Relaxed structures: amorphous SiO2/HfO2 with an oxide layer of 50% Gd and 50% Sn

Each slab has the added oxide between SiO2 below and HfO2 above. Learned potentials melted, quenched and relaxed it. DFT then relaxed only its middle, for up to 12 steps.

A slab (Gd4Hf24O110Si24Sn4), relaxed in r2SCAN:
166
Lattice="10.5 0 0 0 10.5 0 0 0 30" pbc="T T F"
O 4.413 2.258 5.499
O 3.94 5.146 5.549
O 2.058 3.404 5.688
O 4.41 7.723 5.803
O 5.436 10.142 5.89
O 2.868 0.084 5.96
Si 3.628 3.621 6.033
O 1.858 6.798 5.958
O 9.622 7.086 6.007
Si 4.308 0.776 6.247
O 0.536 1.276 6.196
O 7.02 7.79 6.165
Si 3.434 6.524 6.285
O 0.703 9.109 6.377
O 10.113 3.799 6.528
Si 5.616 8.594 6.454
Si 0.883 2.815 6.617
O 7.891 5.193 6.638
Si 0.564 7.515 6.635
Si 1.424 10.497 6.696
Si 8.194 6.815 6.758
O 8.135 2.381 7.349
Si 8.693 3.921 7.302
O 3.928 3.719 7.622
O 4.317 1.161 7.839
O 3.536 6.479 7.895
O 1.507 2.741 8.133
O 5.439 8.671 8.071
O 0.491 7.145 8.231
O 1.609 0.13 8.318
O 8.406 7.182 8.339
O 6.822 0.281 8.367
Si 7.302 1.797 8.633
Si 4.563 2.6 8.576
O 6.127 2.892 8.674
O 8.848 4.271 8.862
Si 1.221 1.483 9.12
Si 6.03 9.64 9.221
O 10.133 1.453 9.332
Si 9.74 7.282 9.277
Si 3.959 6.507 9.428
O 5.505 6.019 9.689
O 4.053 2.72 10.085
O 7.822 1.737 10.173
O 2.967 5.462 10.152
O 7.005 8.792 10.171
O 4.819 10.216 10.151
O 3.764 7.889 10.273
O 9.885 8.604 10.262
Si 8.884 4.58 10.429
O 9.633 6.046 10.409
O 1.858 1.57 10.593
Si 9.341 1.751 10.705
O 7.352 4.545 10.981
Si 6.101 5.556 11.142
O 9.628 3.305 11.189
Si 4.181 9.135 11.212
Si 3.067 2.387 11.306
O 9.664 0.475 11.668
Si 3.163 5.197 11.739
Si 6.877 8.348 11.731
Si 9.656 9.326 11.727
O 6.837 6.761 11.93
O 2.532 3.735 12.018
O 4.797 5.102 12.019
O 2.96 9.62 12.145
O 5.424 8.847 12.239
O 3.795 1.522 12.446
O 8.23 8.896 12.387
O 2.412 6.362 12.539
O 0.287 8.909 12.855
Si 3.135 0.305 13.298
O 1.696 0.857 13.822
Hf 1.324 7.228 13.924
O 10.064 6.67 14.389
O 4.089 10.275 14.434
O 8.868 0.097 14.588
Sn 0.277 10.249 14.551
O 2.37 5.83 15.187
O 1.569 8.729 15.237
O 6.31 0.551 16.046
Hf 8.924 6.807 16.01
O 5.023 7.806 16.116
Sn 4.767 9.844 16.22
Sn 3.899 6.122 16.416
Hf 8.152 0.077 16.451
O 9.425 4.948 16.481
O 7.058 6.059 16.581
O 7.826 8.516 16.637
O 0.022 10.341 16.578
Gd 1.076 4.744 16.841
O 8.685 2.05 16.997
O 3.429 3.851 17.079
O 10.337 7.549 17.239
O 3.062 10.468 17.164
O 1.058 2.607 17.398
Gd 7.615 3.992 17.417
Hf 1.42 9.054 17.365
O 2.622 7.269 17.461
Hf 6.434 7.591 17.915
Hf 2.925 2.099 18.017
O 5.58 9.47 18.111
O 4.856 6.102 18.294
Sn 10.091 1.562 18.372
O 8.704 0.04 18.61
O 1.147 0.29 18.806
O 1.201 5.407 18.96
O 8.287 5.363 18.983
O 4.567 1.536 19.073
O 6.913 3.106 19.425
Hf 3.146 6.856 19.416
Gd 9.874 6.893 19.381
O 7.699 8.043 19.397
O 1.591 8.265 19.375
O 2.572 2.954 19.762
O 10.004 3.054 19.76
Hf 4.788 10.189 19.922
O 4.354 8.228 19.958
Hf 8.327 9.693 20.381
Gd 4.886 3.514 20.524
Hf 1.157 4.153 20.498
Hf 8.152 4.186 20.54
Hf 1.092 9.805 20.578
O 2.999 5.359 20.845
O 9.946 8.554 20.762
O 2.986 0.046 20.897
O 6.501 0.05 20.857
O 9.956 0.485 20.92
O 6.425 5.064 21.027
O 9.978 5.309 20.998
O 1.224 1.927 22.52
O 4.725 1.924 22.518
O 8.226 1.924 22.518
O 1.224 7.177 22.527
O 4.724 7.175 22.522
O 8.229 7.174 22.525
O 8.228 4.649 22.718
O 1.226 4.651 22.72
O 4.725 4.65 22.718
O 1.227 9.899 22.717
O 4.727 9.899 22.715
O 8.23 9.898 22.717
Hf 2.977 0.514 23.003
Hf 6.479 0.512 23.002
Hf 9.978 0.514 23.004
Hf 2.976 5.765 23.01
Hf 6.477 5.763 23.009
Hf 9.977 5.765 23.012
Hf 1.226 3.177 24.106
Hf 4.726 3.175 24.104
Hf 8.227 3.175 24.104
Hf 1.227 8.43 24.11
Hf 4.727 8.428 24.106
Hf 8.229 8.427 24.108
O 2.979 1.883 24.473
O 6.476 1.883 24.471
O 9.974 1.882 24.477
O 2.975 4.323 24.533
O 6.476 4.323 24.531
O 9.977 4.322 24.534
O 2.982 7.134 24.482
O 6.474 7.135 24.477
O 9.975 7.132 24.486
O 2.976 9.576 24.53
O 6.478 9.575 24.529
O 9.979 9.574 24.533

A slab (Gd4Hf24O110Si24Sn4), relaxed in r2SCAN:
166
Lattice="10.5 0 0 0 10.5 0 0 0 29" pbc="T T F"
O 0.461 9.756 5.01
O 0.655 1.933 5.116
O 9.621 7.134 5.205
O 3.019 0.403 5.443
O 9.746 4.379 5.509
Si 1.363 0.512 5.62
Si 9.87 8.713 5.704
O 8.379 9.39 5.694
Si 10.28 2.947 6.1
O 5.738 10.232 6.123
Si 9.252 5.818 6.153
Si 4.124 10.233 6.5
O 8.962 2.128 6.638
O 7.651 5.815 6.559
O 4.944 6.432 6.637
O 3.642 8.702 6.561
Si 7.14 9.61 6.751
O 2.16 6.698 7.1
O 1.25 0.537 7.236
O 0.056 8.493 7.157
Si 3.674 7.267 7.272
O 0.745 3.134 7.416
Si 6.43 6.566 7.351
O 6.796 8.162 7.414
O 10.139 5.967 7.51
Si 0.728 7.141 7.752
O 7.773 0.113 7.864
O 4.055 0.388 7.994
Si 8.644 1.46 8.09
Si 0.999 1.764 8.273
O 10.052 1.366 8.935
O 6.143 5.999 8.873
O 3.961 7.389 8.867
O 7.63 2.276 9.126
O 2.341 1.93 9.191
O 0.893 7.166 9.326
Si 3.753 1.095 9.39
O 5.069 1.895 9.937
Si 5.03 6.707 9.886
Si 6.63 2.124 10.412
O 3.464 10.341 10.382
O 4.266 5.521 10.692
Si 0.864 7.215 10.911
O 5.473 7.832 10.922
O 1.336 8.718 11.212
O 7.106 0.808 11.319
O 6.722 3.474 11.342
O 9.826 7.062 11.424
Si 2.332 9.936 11.427
O 1.332 0.718 11.502
O 1.848 6.149 11.588
Si 3.315 5.555 12.013
O 7.397 6.082 12.074
O 7.812 8.767 12.124
Si 8.516 7.266 12.317
Si 7.341 4.463 12.488
Si 7.814 10.407 12.474
O 8.902 4.038 12.631
O 9.348 0.384 12.696
Si 0.382 0.936 12.768
O 3.32 4.15 12.754
O 3.163 9.499 12.776
Gd 5.327 8.318 12.99
O 0.363 2.475 13.164
O 4.024 6.549 13.181
Si 10.068 3.773 13.686
O 6.917 10.484 13.838
O 1.075 0.03 13.929
O 6.636 4.308 13.941
O 8.919 7.178 13.883
O 0.553 5.015 14.007
Si 2.779 9.904 14.367
O 3.428 0.884 14.468
Gd 4.405 4.639 14.551
O 4.161 8.933 14.912
O 6.692 8.032 15.1
O 9.567 3.438 15.253
Si 8.244 7.476 15.327
O 1.855 8.97 15.485
O 2.559 3.639 15.727
O 5.209 3.039 15.866
Sn 0.816 4.555 15.927
O 8.819 8.887 15.939
Sn 6.942 10.02 15.871
Gd 10.497 10.376 15.881
Sn 3.557 1.904 16.121
Gd 7.326 3.241 16.129
Sn 3.244 7.591 16.082
O 4.713 6.22 16.303
O 8.561 6.219 16.293
O 8.376 0.98 16.362
O 1.736 6.281 16.456
O 5.287 0.49 16.555
O 1.751 1.042 16.654
O 0.115 4.71 17.853
O 6.918 4.704 17.93
O 3.32 7.563 18.131
O 6.989 9.956 18.111
O 10.437 10.06 18.149
O 3.607 2.186 18.211
O 10.351 2.029 18.35
O 6.977 2.087 18.276
Hf 5.226 5.989 18.341
Hf 8.654 6.12 18.339
O 6.935 7.246 18.269
O 3.413 4.986 18.377
O 10.4 7.237 18.382
O 3.442 10.225 18.436
Hf 5.239 0.718 18.608
Hf 1.663 0.773 18.639
Hf 8.674 0.802 18.568
Hf 1.686 6.082 18.584
Hf 10.433 3.437 19.742
Hf 6.956 3.463 19.747
O 8.741 4.587 19.72
Hf 3.475 3.519 19.764
Hf 6.953 8.611 19.753
Hf 3.444 8.742 19.806
Hf 10.394 8.681 19.773
O 5.281 4.582 19.897
O 1.59 4.579 19.981
O 1.61 9.779 20.044
O 5.287 9.791 20.039
O 8.672 9.826 19.975
O 5.11 7.271 20.096
O 1.75 2.093 20.19
O 5.209 2.073 20.218
O 8.647 2.069 20.235
O 1.758 7.303 20.219
O 8.639 7.291 20.191
O 3.435 3.203 21.863
O 6.936 3.204 21.864
O 10.437 3.202 21.866
O 3.438 8.454 21.861
O 6.94 8.455 21.86
O 10.44 8.455 21.859
O 3.437 0.676 22.056
O 6.939 0.678 22.058
O 10.437 0.675 22.06
O 3.438 5.927 22.059
O 6.935 5.926 22.058
O 10.434 5.927 22.06
Hf 1.687 1.79 22.348
Hf 5.188 1.791 22.345
Hf 8.689 1.792 22.349
Hf 1.686 7.04 22.344
Hf 5.187 7.042 22.345
Hf 8.685 7.04 22.346
Hf 3.436 4.454 23.448
Hf 6.934 4.454 23.448
Hf 10.436 4.454 23.45
Hf 3.437 9.704 23.446
Hf 6.938 9.705 23.446
Hf 10.437 9.702 23.447
O 1.687 3.159 23.82
O 5.186 3.158 23.818
O 8.688 3.16 23.821
O 1.686 8.409 23.815
O 5.189 8.41 23.816
O 8.687 8.409 23.817
O 1.687 0.35 23.873
O 5.186 0.35 23.87
O 8.686 0.351 23.875
O 1.686 5.6 23.871
O 5.186 5.6 23.872
O 8.683 5.6 23.874

A slab (Gd4Hf24O110Si24Sn4), relaxed in r2SCAN:
166
Lattice="10.5 0 0 0 10.5 0 0 0 30" pbc="T T F"
O 3.448 8.718 5.5
O 6.03 9.548 5.629
O 0.634 7.739 5.654
O 8.596 8.468 5.988
O 4.009 0.845 6.096
Si 2.166 7.961 6.226
Si 4.506 9.771 6.211
O 7.993 0.663 6.261
O 9.42 3.087 6.38
Si 7.485 9.611 6.402
O 9.349 5.873 6.471
O 2.666 6.396 6.452
Si 9.773 7.464 6.544
O 10.472 0.589 6.646
O 3.148 3.468 6.563
Si 9.185 1.55 6.939
Si 3.411 1.947 7.159
Si 9.834 4.478 7.185
Si 2.521 4.906 7.16
O 0.948 4.583 7.334
O 1.863 9.152 7.34
Si 1.078 0.036 7.701
O 2.069 1.305 7.817
O 4.611 9.432 7.809
O 7.209 9.273 7.965
O 10.144 7.732 8.121
O 8.902 1.745 8.539
O 4.399 2.02 8.456
O 3.348 5.159 8.517
O 9.188 4.302 8.673
Si 5.838 8.989 8.763
O 0.243 10.16 9.041
O 5.655 7.423 9.152
Si 3.672 3.531 9.355
Si 0.263 8.535 9.428
Si 8.649 3.004 9.504
O 7.077 3.333 9.712
O 1.829 8.172 9.84
O 5.87 10.027 10.044
O 2.296 3.154 10.154
O 4.729 3.832 10.503
Si 5.643 6.969 10.695
O 9.827 8.155 10.701
O 9.224 2.61 10.934
Si 6.264 4.03 10.897
O 6.457 5.63 10.983
O 4.074 6.967 11.063
Si 2.613 7.691 11.185
O 6.609 8.064 11.449
Si 6.647 9.704 11.41
O 8.211 10.152 11.605
Si 1.796 2.964 11.743
O 1.589 6.639 11.807
O 0.99 1.559 12.009
O 0.768 4.211 12.155
O 2.892 8.904 12.226
Sn 9.58 1.182 12.271
O 6.656 3.468 12.347
Sn 9.27 8.354 12.563
O 3.123 2.864 12.659
O 5.876 10.13 12.78
Si 0.97 5.654 12.894
O 10.032 6.496 13.383
O 10.125 9.939 13.443
O 8.583 2.132 13.673
Si 7.29 3.103 13.797
O 7.594 8.133 13.792
Si 3.124 8.81 13.857
Gd 4.06 1.585 14.049
O 2.085 5.331 14.008
Si 6.142 9.013 14.028
O 4.695 8.225 14.072
O 2.938 10.315 14.47
O 6.079 2.306 14.562
O 1.921 8.063 14.586
O 7.568 4.341 14.834
O 6.275 9.973 15.285
Gd 8.539 6.316 15.391
O 2.529 2.804 15.473
Sn 3.018 4.738 15.583
Gd 0.796 9.702 15.601
O 2.152 6.146 16.543
O 7.572 7.792 16.518
O 9.36 0.164 16.578
O 4.663 4.46 16.63
O 10.095 5.071 16.637
O 10.396 7.687 16.626
Gd 6.465 2.945 16.675
O 4.061 1.329 16.844
Sn 7.52 9.725 16.832
Si 2.585 2.022 16.949
O 1.37 0.966 17.046
Si 0.638 6.278 16.96
O 6.67 0.912 17.537
O 2.648 3.171 18.129
O 8.05 3.286 18.207
Hf 10.017 0.686 18.496
Hf 4.853 0.602 18.606
O 0.653 6.203 18.618
O 6.032 9.296 18.595
O 3.535 9.483 18.573
O 8.649 9.491 18.627
O 5.822 6.111 18.709
O 3.348 6.22 18.729
O 8.638 6.194 18.703
O 0.672 9.49 18.674
O 0.142 2.611 18.772
O 5.453 2.716 18.757
Hf 9.628 4.387 18.861
Hf 4.46 4.508 18.925
Hf 4.571 7.801 19.114
Hf 9.776 7.861 19.073
O 8.42 1.032 19.948
O 3.129 1.079 19.852
Hf 7.142 2.663 20.038
Hf 1.779 2.658 20.067
Hf 2.097 9.744 20.095
Hf 1.985 6.136 20.214
Hf 7.214 6.109 20.173
Hf 7.309 9.692 20.189
O 3.066 4.309 20.373
O 8.345 4.322 20.441
O 0.687 0.827 20.535
O 5.89 0.777 20.498
O 0.545 4.455 20.516
O 3.093 7.929 20.509
O 8.345 7.908 20.503
O 5.811 4.414 20.583
O 0.564 7.784 20.617
O 5.838 7.858 20.662
O 1.736 2.63 22.241
O 6.986 2.62 22.241
O 1.738 6.118 22.235
O 6.987 6.122 22.238
O 1.738 9.621 22.24
O 6.988 9.616 22.241
O 4.46 2.619 22.434
O 9.709 2.624 22.432
O 4.462 6.119 22.431
O 9.711 6.122 22.428
O 4.462 9.618 22.432
O 9.713 9.624 22.434
Hf 0.326 0.875 22.724
Hf 5.577 0.869 22.725
Hf 0.329 4.373 22.722
Hf 5.577 4.37 22.724
Hf 0.329 7.87 22.719
Hf 5.58 7.869 22.724
Hf 2.992 2.621 23.823
Hf 8.242 2.621 23.825
Hf 2.993 6.118 23.82
Hf 8.245 6.119 23.822
Hf 2.993 9.618 23.822
Hf 8.243 9.619 23.823
O 1.699 0.876 24.194
O 4.139 0.867 24.247
O 6.949 0.87 24.194
O 9.39 0.872 24.25
O 1.701 4.376 24.197
O 4.142 4.369 24.248
O 6.952 4.373 24.194
O 9.393 4.371 24.247
O 1.702 7.87 24.191
O 4.142 7.868 24.248
O 6.952 7.871 24.198
O 9.393 7.869 24.244

A slab (Gd4Hf24O110Si24Sn4), relaxed in r2SCAN:
166
Lattice="10.5 0 0 0 10.5 0 0 0 29" pbc="T T F"
O 6.463 9.793 5.13
O 0.962 0.732 5.184
O 8.982 10.395 5.191
O 3.79 0.089 5.412
O 9.45 2.54 5.432
O 8.366 7.775 5.368
O 7.145 3.904 5.511
O 9.337 5.275 5.741
Si 7.912 9.303 5.709
Si 9.97 1.032 5.791
O 4.889 5.607 5.814
O 4.597 8.189 5.858
Si 2.286 0.317 6.048
Si 5.062 9.721 5.968
O 4.737 3.018 6.054
Si 8.681 3.822 6.079
Si 5.747 4.28 6.246
Si 9.066 6.73 6.423
Si 4.341 6.861 6.719
O 0.046 7.358 6.753
O 1.889 9.407 6.759
O 2.49 1.681 6.921
O 2.732 6.909 7.064
Si 3.699 2.698 7.244
Si 1.471 7.931 7.317
O 7.829 9.237 7.343
O 9.979 0.842 7.407
O 5.452 10.163 7.507
O 8.748 3.639 7.699
O 8.011 6.479 7.682
O 3.157 4.156 7.784
O 6.177 4.528 7.796
O 5.326 6.929 8.028
O 0.675 4.201 8.423
Si 6.609 5.971 8.403
Si 6.807 9.943 8.397
O 4.516 2.015 8.463
O 7.716 0.705 8.896
Si 9.357 0.689 8.892
O 1.379 8.298 8.901
Si 9.761 3.579 8.957
Si 2.163 4.263 9.063
O 9.872 2.068 9.582
O 9.837 9.8 9.608
O 6.289 9.169 9.69
Si 3.893 1.956 9.994
O 2.662 3.062 10.045
O 2.143 5.608 9.953
O 6.879 6.034 9.957
O 9.248 4.5 10.169
Si 0.501 8.781 10.171
O 3.347 0.594 10.595
O 0.196 7.287 10.834
O 5.097 2.389 11.064
Si 1.371 6.213 11.246
Si 6.054 9.158 11.271
Si 6.903 6.422 11.511
O 1.044 9.459 11.515
O 4.547 8.601 11.652
Si 9.363 4.647 11.781
O 7.087 8.022 11.809
O 6.389 0.117 11.926
O 5.367 6.055 11.987
O 0.434 5.171 12.094
O 2.655 6.756 12.135
O 8.157 5.686 12.19
Si 5.575 1.512 12.329
Si 4.221 7.152 12.413
Gd 2.516 0.126 12.589
O 9.216 3.337 12.64
O 6.502 2.414 13.34
O 4.497 0.89 13.393
O 0.587 0.74 13.548
Gd 10.433 9.123 13.797
O 4.544 7.417 13.957
Gd 0.073 2.692 14.15
O 2.118 8.956 14.264
O 8.742 7.886 14.511
O 2.104 3.185 14.652
Sn 6.112 3.774 14.74
O 8.18 0.348 15.014
Gd 5.991 0.344 15.065
O 7.561 4.964 15.077
O 4.648 4.959 15.214
Sn 3.337 7.906 15.399
Hf 8.363 6.614 15.836
Sn 2.845 4.41 15.901
O 2.327 6.303 15.896
O 5.526 2.289 15.964
O 4.729 9.248 16.027
O 10.399 9.7 16.027
Si 9.307 0.404 16.13
O 10.078 5.713 16.063
O 9.912 1.935 16.218
O 6.775 7.016 17.369
O 1.409 4.015 17.522
O 6.357 0.465 17.645
O 8.89 0.119 17.692
O 3.956 4.063 17.681
O 9.23 7.534 17.706
O 6.467 4.005 17.845
O 4.092 7.467 17.835
O 1.25 7.61 17.832
O 3.881 0.574 17.918
Hf 0.109 5.827 17.945
O 0.984 0.602 18.043
Hf 5.311 2.236 18.042
O 9.361 4.044 18.045
Sn 0.093 2.434 18.107
Hf 5.399 5.725 18.125
Hf 0.077 9.23 18.124
Hf 5.088 9.373 18.052
Hf 7.784 0.398 19.318
Hf 7.873 3.967 19.339
Hf 2.706 4.053 19.344
Hf 7.935 7.43 19.27
Hf 2.648 7.513 19.328
O 6.712 9.096 19.315
Hf 2.529 0.581 19.387
O 6.764 2.169 19.488
O 1.589 5.732 19.466
O 1.523 2.431 19.607
O 6.76 5.766 19.618
O 1.552 9.272 19.597
O 9.256 2.077 19.681
O 4.067 2.363 19.748
O 9.328 5.87 19.727
O 4.109 5.715 19.763
O 4.019 9.247 19.773
O 9.272 9.224 19.763
O 2.907 0.5 21.422
O 8.16 0.505 21.408
O 2.908 3.989 21.429
O 8.161 4.001 21.408
O 2.91 7.487 21.422
O 8.163 7.499 21.406
O 0.185 0.501 21.618
O 5.431 0.501 21.606
O 0.186 3.999 21.621
O 5.433 3.999 21.611
O 0.189 7.502 21.613
O 5.434 7.497 21.602
Hf 4.313 2.249 21.908
Hf 9.57 2.252 21.9
Hf 4.316 5.747 21.907
Hf 9.571 5.752 21.896
Hf 4.317 9.248 21.899
Hf 9.572 9.251 21.897
Hf 1.653 0.497 23.009
Hf 6.901 0.502 22.991
Hf 1.651 3.996 23.013
Hf 6.905 4.002 22.993
Hf 1.653 7.497 23.007
Hf 6.904 7.501 22.988
O 0.501 2.249 23.437
O 2.944 2.242 23.386
O 5.753 2.251 23.427
O 8.192 2.255 23.365
O 2.943 5.746 23.381
O 0.5 5.752 23.433
O 5.753 5.754 23.427
O 8.193 5.755 23.36
O 0.502 9.249 23.434
O 2.944 9.243 23.37
O 5.753 9.251 23.421
O 8.192 9.252 23.358

A slab (Gd4Hf24O110Si24Sn4), relaxed in r2SCAN:
166
Lattice="10.5 0 0 0 10.5 0 0 0 29" pbc="T T F"
O 3.967 4.629 5.017
O 3.258 1.998 5.252
O 1.226 3.705 5.308
O 4.621 7.228 5.349
Si 2.859 3.557 5.612
O 6.643 5.344 5.679
Si 5.016 5.669 5.763
O 6.356 9.007 6.014
O 9.648 1.973 6.08
O 9.304 4.615 6.06
O 8.404 7.239 6.117
O 3.869 9.921 6.068
O 8.76 9.915 6.241
Si 10.417 3.417 6.29
Si 4.815 8.59 6.284
Si 8.084 5.656 6.444
Si 3.644 0.997 6.498
Si 7.81 8.662 6.646
Si 8.967 0.831 7.029
O 5.014 1.647 7.087
O 2.965 3.715 7.223
O 4.716 5.544 7.341
O 2.458 1.23 7.641
O 7.546 1.38 7.587
O 0.539 3.223 7.809
O 4.599 8.04 7.813
O 2.336 6.853 7.997
O 8.011 5.58 8.073
Si 6.07 1.26 8.234
Si 2.073 2.758 8.175
Si 3.93 6.607 8.239
O 9.85 0.458 8.323
O 7.625 8.585 8.279
O 5.637 10.237 8.603
O 10.43 6.488 8.797
O 0.984 8.976 8.889
Si 1.236 7.392 9.064
Si 9.021 5.872 9.312
Si 6.553 9.147 9.362
Si 0.165 10.219 9.516
O 5.988 2.186 9.555
O 2.444 3.091 9.689
O 4.008 5.978 9.733
O 9.226 4.475 10.103
O 5.724 8.03 10.186
O 1.223 0.629 10.36
O 8.438 6.927 10.405
O 7.188 10.068 10.53
O 1.828 7.14 10.583
O 9.662 9.639 10.642
Si 5.93 2.638 11.108
Si 3.121 6.279 11.063
Si 2.859 3.318 11.223
O 4.446 3.181 11.424
O 7.056 3.763 11.411
Si 8.659 4.037 11.579
O 2.519 4.871 11.703
Si 5.541 7.839 11.793
Si 1.584 0.702 11.97
Si 8.388 6.925 12.032
O 4.159 7.045 12.042
Si 6.765 10.415 12.05
O 6.181 1.406 12.152
O 1.938 2.344 12.151
O 9.573 3.007 12.324
Si 9.535 9.663 12.259
O 6.82 7.07 12.395
O 8.887 5.448 12.507
O 5.599 9.332 12.503
O 2.864 10.385 12.457
O 9.393 8.055 12.658
O 0.278 0.071 12.769
O 8.151 10.278 12.862
Gd 0.453 4.269 13.62
O 2.896 7.968 14.222
Sn 3.376 9.839 14.371
O 4.125 1.132 14.772
O 1.177 2.732 14.911
O 0.946 5.975 14.888
O 7.481 7.239 15.139
O 9.453 4.219 15.341
O 8.067 1.463 15.447
O 1.851 0.012 15.532
O 4.841 9.236 15.829
Gd 5.988 1.714 15.919
Sn 9.729 2.321 15.929
O 4.276 3.356 15.898
Gd 9.443 6.672 15.924
Sn 2.261 7.103 15.877
Hf 2.662 1.996 16.019
O 4.237 6.251 16.021
Sn 5.812 7.451 16.025
O 0.619 8.194 16.437
O 0.749 1.684 17.124
Hf 4.298 4.659 17.447
Hf 1.125 9.972 17.397
O 2.332 5.81 17.497
O 3.115 0.644 17.595
O 6.221 5.645 17.59
O 8.848 7.942 17.72
O 6.159 0.349 17.751
O 6.147 3.068 17.76
O 9.394 5.498 17.826
O 2.744 8.493 17.792
O 9.631 10.421 17.848
O 9.203 2.868 17.927
O 2.766 3.207 17.855
O 6.062 8.267 17.909
Gd 0.747 4.246 18.073
Hf 4.424 9.64 18.204
Hf 7.735 4.359 18.327
Hf 7.843 9.597 18.301
O 4.223 5.845 19.243
O 1.166 0.412 19.345
Hf 9.868 1.424 19.335
Hf 2.754 1.789 19.404
Hf 6.099 1.78 19.435
Hf 5.966 6.858 19.445
Hf 2.4 7.035 19.353
Hf 9.54 6.975 19.383
O 7.934 0.649 19.602
O 0.797 5.802 19.59
O 4.426 0.507 19.682
O 7.729 5.841 19.705
O 0.735 8.263 19.749
O 0.837 2.909 19.832
O 4.347 8.329 19.834
O 4.404 3.026 19.87
O 7.602 3.195 19.915
O 7.783 8.405 19.911
O 2.565 1.898 21.5
O 6.061 1.9 21.498
O 9.56 1.898 21.495
O 2.564 7.148 21.499
O 6.058 7.149 21.5
O 9.562 7.147 21.496
O 2.565 4.425 21.691
O 6.059 4.426 21.693
O 9.564 4.423 21.691
O 2.565 9.675 21.692
O 6.06 9.677 21.69
O 9.562 9.675 21.691
Hf 0.815 3.309 21.979
Hf 4.312 3.308 21.983
Hf 7.811 3.309 21.98
Hf 0.813 8.561 21.977
Hf 4.313 8.558 21.981
Hf 7.811 8.56 21.98
Hf 2.565 0.644 23.083
Hf 6.063 0.646 23.082
Hf 9.563 0.648 23.08
Hf 2.564 5.895 23.082
Hf 6.061 5.894 23.084
Hf 9.564 5.895 23.079
O 0.81 7.189 23.449
O 7.814 7.186 23.45
O 0.809 1.941 23.453
O 4.316 1.939 23.459
O 7.815 1.939 23.455
O 0.816 4.747 23.506
O 4.311 4.745 23.514
O 7.812 4.745 23.506
O 4.312 7.188 23.456
O 0.815 9.999 23.504
O 4.313 9.996 23.509
O 7.812 9.997 23.506
